Relaxed surfaces of InZn2Cl5 (Fd-3m)

Miller indices refer to the conventional cell with roughly a = 15.2 Å. A slab's termination, or an adsorbate's site, needn't be the most stable one. Unless it was free, the lattice is the bulk crystal's, which may come from another functional.

A (111) slab (80 Cl, 16 In and 32 Zn atoms), relaxed in r2SCAN+rVV10 with the first 66 atoms held:
128
Lattice="10.6979 0 0 0 18.5292 0 0 0 31.8095" pbc="T T F"
In 8.023 4.632 11.537
In 2.674 13.897 11.537
Cl 0.797 2.628 11.979
Cl 4.552 2.628 11.979
Cl 8.023 8.64 11.979
Cl 6.146 11.893 11.979
Cl 9.901 11.893 11.979
Cl 2.674 17.905 11.979
Zn 2.674 1.544 12.701
Zn 8.023 10.809 12.701
Zn 8.023 0.582 13.381
Zn 0.833 6.657 13.381
Zn 4.516 6.657 13.381
Zn 2.674 9.847 13.381
Zn 6.182 15.922 13.381
Zn 9.865 15.922 13.381
Cl 8.023 2.653 14.113
Cl 6.31 5.622 14.113
Cl 9.737 5.622 14.113
Cl 2.674 11.918 14.113
Cl 0.961 14.886 14.113
Cl 4.388 14.886 14.113
Cl 2.674 5.552 14.162
Cl 0.797 8.805 14.162
Cl 4.552 8.805 14.162
Cl 8.023 14.817 14.162
Cl 6.146 18.069 14.162
Cl 9.901 18.069 14.162
Cl 2.674 1.544 14.898
Cl 8.023 10.809 14.898
In 0 3.088 15.905
In 5.349 3.088 15.905
In 8.023 7.721 15.905
In 0 12.353 15.905
In 5.349 12.353 15.905
In 2.674 16.985 15.905
Cl 8.023 4.632 16.912
Cl 2.674 13.897 16.912
Cl 8.023 0.624 17.647
Cl 0.797 6.636 17.647
Cl 4.552 6.636 17.647
Cl 2.674 9.889 17.647
Cl 6.146 15.901 17.647
Cl 9.901 15.901 17.647
Cl 0.961 0.555 17.696
Cl 4.388 0.555 17.696
Cl 2.674 3.523 17.696
Cl 6.31 9.819 17.696
Cl 9.737 9.819 17.696
Cl 8.023 12.788 17.696
Zn 2.674 5.594 18.428
Zn 0.833 8.784 18.428
Zn 4.516 8.784 18.428
Zn 8.023 14.859 18.428
Zn 6.182 18.048 18.428
Zn 9.865 18.048 18.428
Zn 8.023 4.632 19.108
Zn 2.674 13.897 19.108
Cl 6.146 3.548 19.831
Cl 9.901 3.548 19.831
Cl 8.023 6.801 19.831
Cl 0.797 12.813 19.831
Cl 4.552 12.813 19.831
Cl 2.674 16.065 19.831
In 2.674 1.544 20.272
In 8.023 10.809 20.272
In 5.479 6.083 7.746
In 2.519 10.823 7.73
In 0.007 15.911 7.68
Cl 2.651 7.798 8.096
Cl 8.056 16.944 8.091
Cl 0.83 0.429 8.944
Cl 2.618 3.687 8.943
Cl 6.244 3.696 8.947
Cl 8.044 6.629 8.877
Cl 6.138 9.708 8.945
Cl 9.886 9.792 8.947
Cl 4.256 12.785 8.937
Cl 0.817 13.012 8.867
Cl 7.922 13.019 8.948
Cl 4.602 0.46 8.958
Cl 2.673 15.848 9.019
Cl 9.59 3.619 9.075
Zn 0.713 2.627 9.686
Zn 4.464 2.601 9.697
Zn 8.041 8.666 9.701
Zn 6.112 11.868 9.703
Zn 9.758 11.938 9.712
Zn 2.742 17.949 9.702
Zn 2.595 7.688 10.293
Zn 7.939 17.014 10.283
Cl 8.006 0.606 11.103
Cl 0.758 6.645 11.098
Cl 4.508 6.667 11.068
Cl 2.646 9.874 11.072
Cl 6.126 15.887 11.1
Cl 9.839 15.901 11.077
Cl 2.657 5.57 20.707
Cl 0.777 8.818 20.709
Cl 4.491 8.805 20.732
Cl 7.995 14.831 20.737
Cl 9.857 18.038 20.741
Cl 6.107 18.06 20.711
Zn 2.591 7.692 21.526
Zn 7.944 17.018 21.517
Zn 6.062 3.549 22.124
Zn 9.813 3.576 22.112
Zn 8.091 6.757 22.107
Zn 0.763 12.838 22.106
Zn 4.409 12.768 22.098
Zn 2.692 16.039 22.108
Cl 4.242 2.558 22.734
Cl 8.022 8.858 22.791
Cl 0.895 2.48 22.863
Cl 7.967 2.49 22.867
Cl 6.179 5.747 22.865
Cl 9.95 5.717 22.852
Cl 2.573 11.687 22.861
Cl 6.166 11.694 22.942
Cl 9.605 11.921 22.873
Cl 4.537 14.914 22.862
Cl 0.789 14.998 22.864
Cl 2.695 18.076 22.932
Cl 2.707 7.762 23.719
Cl 8 16.907 23.714
In 0.13 0.093 24.064
In 5.356 8.795 24.13
In 7.868 13.883 24.08

A (111) slab (40 Cl, 8 In and 16 Zn atoms), relaxed in r2SCAN+rVV10 with the first 32 atoms held:
64
Lattice="10.6979 0 0 -5.3489 9.2646 0 0 0 31.0744" pbc="T T F"
Zn 2.674 0.582 11.639
Zn -0.833 6.657 11.639
Zn 6.182 6.657 11.639
Cl 2.674 2.653 12.371
Cl -2.674 5.552 12.42
Cl 0.961 5.622 12.371
Cl 4.388 5.622 12.371
Cl -4.552 8.805 12.42
Cl -0.797 8.805 12.42
Cl 8.023 1.544 13.155
In 0 3.088 14.162
In 5.349 3.088 14.162
In 2.674 7.721 14.162
Cl 2.674 4.632 15.17
Cl 2.674 0.624 15.905
Cl -0.797 6.636 15.905
Cl 6.146 6.636 15.905
Cl 6.31 0.555 15.954
Cl 9.737 0.555 15.954
Cl 8.023 3.523 15.954
Zn -2.674 5.594 16.686
Zn -4.516 8.784 16.686
Zn -0.833 8.784 16.686
Zn 2.674 4.632 17.366
Cl 0.797 3.548 18.088
Cl 4.552 3.548 18.088
Cl 2.674 6.801 18.088
In 8.023 1.544 18.53
Cl -2.674 5.552 18.971
Cl -4.552 8.805 18.971
Cl -0.797 8.805 18.971
Zn -2.674 7.721 19.694
Cl 0.939 3.63 7.118
Cl 4.41 3.63 7.118
Cl 2.674 6.636 7.118
Cl 6.114 0.442 7.454
Cl 9.933 0.442 7.454
Cl 8.023 3.749 7.454
Zn -0.775 2.641 8.033
Zn 6.123 2.641 8.033
Zn 2.674 8.615 8.033
Zn -2.674 7.721 9.021
In 2.674 4.632 9.068
Cl 2.674 0.631 9.325
Cl -0.791 6.633 9.325
Cl 6.14 6.633 9.325
Cl -0.763 2.648 10.372
Cl 6.112 2.648 10.372
Cl 2.674 8.601 10.372
Zn 8.023 1.544 10.907
Zn 0.871 3.591 20.321
Zn 4.478 3.591 20.321
Zn 2.674 6.715 20.321
Cl 2.674 2.474 21.166
Cl -0.913 2.561 21.225
Cl 6.262 2.561 21.225
Cl 0.806 5.711 21.166
Cl 4.543 5.711 21.166
Cl 2.674 8.775 21.225
Cl -2.674 7.721 21.918
In 5.727 0.218 22.905
In 10.32 0.218 22.905
In 8.023 4.196 22.905
Cl 8.023 1.544 24.101

A (110) slab (40 Cl, 8 In and 16 Zn atoms), relaxed in r2SCAN+rVV10 with the first 18 atoms held:
64
Lattice="10.6979 0 0 0 15.129 0 0 0 26.959" pbc="T T F"
Cl 8.023 0.679 12.519
Cl 2.674 14.45 12.519
Zn 2.674 6.976 12.647
Zn 8.023 8.153 12.647
Cl 0.797 5.673 12.683
Cl 4.552 5.673 12.683
Cl 6.146 9.456 12.683
Cl 9.901 9.456 12.683
In 8.023 3.782 13.48
In 2.674 11.347 13.48
Zn 2.674 0.589 14.312
Cl 0.797 1.891 14.276
Cl 4.552 1.891 14.276
Cl 6.146 13.238 14.276
Cl 9.901 13.238 14.276
Zn 8.023 14.54 14.312
Cl 8.023 6.885 14.44
Cl 2.674 8.244 14.44
Cl 2.674 8.605 7.166
Cl 8.023 6.475 7.333
In 8.023 3.841 8.312
Zn 2.674 7.288 8.837
Cl 0.845 5.823 8.959
Cl 4.504 5.823 8.959
Zn 8.023 7.96 8.957
Cl 6.17 9.292 8.964
Cl 9.877 9.292 8.964
Cl 6.294 3.129 10.712
Cl 9.753 3.129 10.712
Zn 0.847 4.443 10.72
Zn 4.502 4.443 10.72
Zn 6.158 10.677 10.728
Zn 9.889 10.677 10.728
Cl 0.928 12.047 10.841
Cl 4.421 12.047 10.841
Cl 8.023 12.041 10.797
Cl 2.674 3.073 10.862
Cl 8.023 6.696 10.91
Cl 2.674 8.397 10.895
In 5.366 14.798 11.204
In 10.681 14.798 11.204
In 0.017 7.234 15.755
In 5.332 7.234 15.755
Cl 2.674 14.26 16.049
Cl 8.023 0.832 16.064
Cl 6.277 4.482 16.118
Cl 9.77 4.482 16.118
Cl 8.023 10.637 16.097
Zn 0.809 3.113 16.231
Zn 4.54 3.113 16.231
Cl 2.674 4.476 16.162
Cl 0.945 10.693 16.247
Cl 4.404 10.693 16.247
Zn 6.196 12.008 16.239
Zn 9.851 12.008 16.239
Zn 2.674 0.396 18.002
Cl 0.821 1.727 17.995
Cl 4.528 1.727 17.995
Cl 6.194 13.388 18
Cl 9.853 13.388 18
Zn 8.023 14.852 18.122
In 2.674 11.406 18.647
Cl 2.674 14.039 19.626
Cl 8.023 1.04 19.793

A (310) slab (100 Cl, 20 In and 40 Zn atoms), relaxed in r2SCAN+rVV10 with the first 98 atoms held:
160
Lattice="15.129 0 0 0 23.9211 0 0 0 30.411" pbc="T T F"
In 7.565 0 11.617
In 0 11.961 11.617
Cl 6.885 3.159 11.954
Cl 5.673 7.049 11.974
Cl 12.026 11.101 12.047
Zn 4.371 11.216 11.99
Cl 0.679 15.119 11.954
Cl 1.891 19.01 11.974
Cl 10.668 23.062 12.047
Zn 3.193 23.176 11.99
Zn 14.54 3.216 12.069
Zn 8.153 15.176 12.069
Cl 9.456 5.624 12.686
Cl 13.238 17.585 12.686
In 3.782 3.588 12.813
Cl 3.018 9.568 12.813
Cl 8.329 9.568 12.813
In 3.782 15.549 12.813
Cl 4.547 21.529 12.813
Cl 14.365 21.529 12.813
Cl 13.238 1.552 12.941
Cl 9.456 13.513 12.941
Zn 8.153 3.961 13.558
Zn 4.371 7.921 13.637
Cl 12.026 8.036 13.58
Zn 14.54 15.921 13.558
Zn 3.193 19.882 13.637
Cl 10.668 19.996 13.58
Cl 1.891 0.127 13.653
Cl 0.679 4.018 13.673
Cl 5.673 12.088 13.653
Cl 6.885 15.978 13.673
In 0 7.176 14.009
In 7.565 19.137 14.009
Cl 14.45 10.335 14.346
Cl 8.244 22.295 14.346
Cl 9.456 2.265 14.366
Cl 3.103 6.317 14.439
Zn 10.758 6.431 14.382
Cl 13.238 14.225 14.366
Cl 4.462 18.278 14.439
Zn 11.936 18.392 14.382
Zn 6.976 10.392 14.461
Zn 0.589 22.353 14.461
Cl 5.673 0.84 15.078
Cl 1.891 12.8 15.078
Cl 6.8 4.784 15.206
Cl 12.111 4.784 15.206
In 11.347 10.765 15.206
Cl 0.764 16.745 15.206
Cl 10.582 16.745 15.206
In 11.347 22.725 15.206
Cl 5.673 8.729 15.333
Cl 1.891 20.689 15.333
Zn 10.758 3.137 16.029
Cl 3.103 3.251 15.972
Cl 9.456 7.304 16.045
Zn 0.589 11.137 15.95
Zn 11.936 15.098 16.029
Cl 4.462 15.212 15.972
Cl 13.238 19.264 16.045
Zn 6.976 23.098 15.95
Cl 8.244 11.194 16.065
Cl 14.45 23.155 16.065
In 0 2.392 16.402
In 7.565 14.353 16.402
Cl 0.679 5.551 16.738
Cl 6.885 17.511 16.738
Cl 12.026 1.533 16.831
Zn 4.371 1.647 16.774
Cl 1.891 9.441 16.758
Cl 10.668 13.493 16.831
Zn 3.193 13.608 16.774
Cl 5.673 21.402 16.758
Zn 8.153 5.608 16.853
Zn 14.54 17.568 16.853
Cl 13.238 8.016 17.47
Cl 9.456 19.977 17.47
Cl 3.018 0 17.598
Cl 8.329 0 17.598
In 3.782 5.98 17.598
Cl 4.547 11.961 17.598
Cl 14.365 11.961 17.598
In 3.782 17.941 17.598
Cl 9.456 3.944 17.725
Cl 13.238 15.905 17.725
Zn 14.54 6.353 18.343
Zn 8.153 18.313 18.343
Cl 5.673 2.519 18.437
Zn 3.193 10.313 18.421
Cl 10.668 10.428 18.364
Cl 1.891 14.48 18.437
Zn 4.371 22.274 18.421
Cl 12.026 22.388 18.364
Cl 6.885 6.41 18.457
Cl 0.679 18.37 18.457
In 7.565 9.568 18.794
In 0 21.529 18.794
Cl 6.553 12.674 7.21
Cl 0.914 0.369 7.296
Cl 13.357 2.971 8.042
Cl 9.279 15.159 8.039
Cl 10.743 5.565 8.631
Zn 14.792 1.312 8.741
Zn 7.876 13.408 8.707
Cl 11.876 17.697 8.844
In 14.505 16.996 9.397
Zn 11.988 3.982 9.518
Cl 8.2 7.862 9.483
Cl 14.458 19.877 9.54
Cl 9.343 11.843 9.615
Zn 10.624 15.989 9.602
Cl 13.319 23.622 9.724
In 10.848 7.848 10.242
Cl 5.684 10.424 10.347
Cl 1.904 22.376 10.318
Cl 0.795 2.264 10.549
Cl 10.606 2.381 10.468
Cl 6.736 14.352 10.531
Cl 12.051 14.407 10.477
In 11.711 20.627 10.63
Zn 7.003 8.731 11.108
Zn 0.621 20.74 11.139
Zn 11.991 0.761 11.198
Zn 10.699 12.651 11.201
Cl 4.595 0.815 11.296
Cl 13.21 4.884 11.277
Cl 2.991 12.831 11.34
Cl 9.48 16.906 11.383
Cl 9.48 16.584 19.028
Cl 13.21 4.684 19.134
Cl 4.595 8.753 19.115
Cl 2.991 20.659 19.072
Zn 11.991 8.808 19.213
Zn 10.699 20.839 19.21
Zn 7.003 0.838 19.303
Zn 0.621 12.749 19.272
In 11.711 12.863 19.781
Cl 10.606 7.188 19.943
Cl 0.795 7.305 19.862
Cl 6.736 19.138 19.88
Cl 12.051 19.083 19.934
Cl 1.904 11.113 20.093
Cl 5.684 23.066 20.064
In 10.848 1.72 20.169
Cl 13.319 9.867 20.687
Zn 10.624 17.5 20.809
Cl 9.343 21.647 20.796
Cl 8.2 1.706 20.928
Zn 11.988 5.586 20.893
Cl 14.458 13.613 20.871
In 14.505 16.493 21.014
Cl 11.876 15.793 21.567
Zn 14.792 8.257 21.671
Zn 7.876 20.082 21.704
Cl 10.743 4.004 21.78
Cl 13.357 6.597 22.369
Cl 9.279 18.331 22.372
Cl 0.914 9.199 23.115
Cl 6.553 20.815 23.201

A (311) slab (60 Cl, 12 In and 24 Zn atoms), relaxed in r2SCAN+rVV10 with the first 67 atoms held:
96
Lattice="10.6979 0 0 -5.3489 17.7404 0 0 0 32.3535" pbc="T T F"
In 2.674 4.032 11.615
In 0 12.902 11.615
In 5.349 12.902 11.615
Cl -2.674 14.742 11.732
Cl -0.797 8.956 11.846
Cl 6.146 8.956 11.846
Zn -0.833 6.702 12.223
Zn 6.182 6.702 12.223
Zn 2.674 16.326 12.578
Cl 6.146 2.505 12.986
Cl 9.901 2.505 12.986
Cl 2.674 14.163 12.96
Cl 2.674 0.326 13.204
Cl 8.023 6.125 13.447
Cl 0.961 6.161 13.37
Cl 4.388 6.161 13.37
Zn -2.674 15.823 13.643
In 2.674 8.87 13.896
Zn 8.023 1.917 14.149
Cl -2.674 11.615 14.345
Cl 0.961 11.579 14.422
Cl 4.388 11.579 14.422
Cl 2.674 17.414 14.587
Cl 2.674 3.578 14.832
Cl -4.552 15.235 14.806
Cl -0.797 15.235 14.806
Zn 2.674 1.415 15.214
Zn -0.833 11.038 15.569
Zn 6.182 11.038 15.569
Cl -0.797 8.784 15.946
Cl 6.146 8.784 15.946
Cl 8.023 2.998 16.06
In 0 4.838 16.177
In 5.349 4.838 16.177
In 2.674 13.708 16.177
Cl 2.674 6.678 16.293
Cl 0.797 0.892 16.407
Cl 4.552 0.892 16.407
Zn -4.516 16.379 16.784
Zn -0.833 16.379 16.784
Zn 8.023 8.262 17.14
Cl 8.023 6.099 17.522
Cl -0.797 12.181 17.548
Cl 6.146 12.181 17.548
Cl 2.674 10.003 17.766
Cl 0.961 15.838 17.932
Cl 4.388 15.838 17.932
Cl -2.674 15.802 18.009
Zn 2.674 7.76 18.205
In 8.023 0.806 18.458
Zn -2.674 11.594 18.71
Cl 2.674 3.551 18.906
Cl -0.961 3.515 18.984
Cl 6.31 3.515 18.984
Cl -2.674 9.351 19.149
Cl 0.797 7.172 19.367
Cl 4.552 7.172 19.367
Cl 2.674 13.254 19.393
Zn 2.674 11.091 19.776
Zn 0.833 2.974 20.131
Zn 4.516 2.974 20.131
Cl 0.797 0.721 20.508
Cl 4.552 0.721 20.508
Cl -2.674 12.675 20.622
In 8.023 5.645 20.738
In 0 14.515 20.738
In 5.349 14.515 20.738
Cl 8.023 4.838 7.126
Cl 8.023 8.277 8.702
Zn 8.023 5.948 8.95
In -2.674 17.491 9.698
Cl 8.023 1.944 9.759
Cl 0.96 1.956 9.8
Cl 4.389 1.956 9.8
Cl -0.814 5.514 10.296
Cl 6.163 5.514 10.296
Cl -2.674 11.676 10.413
Zn -2.674 9.445 10.607
Zn 6.205 1.438 10.984
Zn 9.842 1.438 10.984
Cl 0.792 16.893 11.398
Cl 4.557 16.893 11.398
Cl 0.765 10.543 20.86
Cl 4.584 10.543 20.86
Zn 0.774 8.255 21.43
Zn 4.575 8.255 21.43
Zn 2.674 0.231 21.782
Cl -2.674 15.737 21.857
Cl 0.823 4.121 22.056
Cl 4.526 4.121 22.056
Cl -1.045 7.582 22.38
Cl 6.394 7.582 22.38
Cl 2.674 7.834 22.564
Zn 2.674 3.718 23.42
Cl 2.674 1.365 23.676
Cl 2.674 4.764 25.267
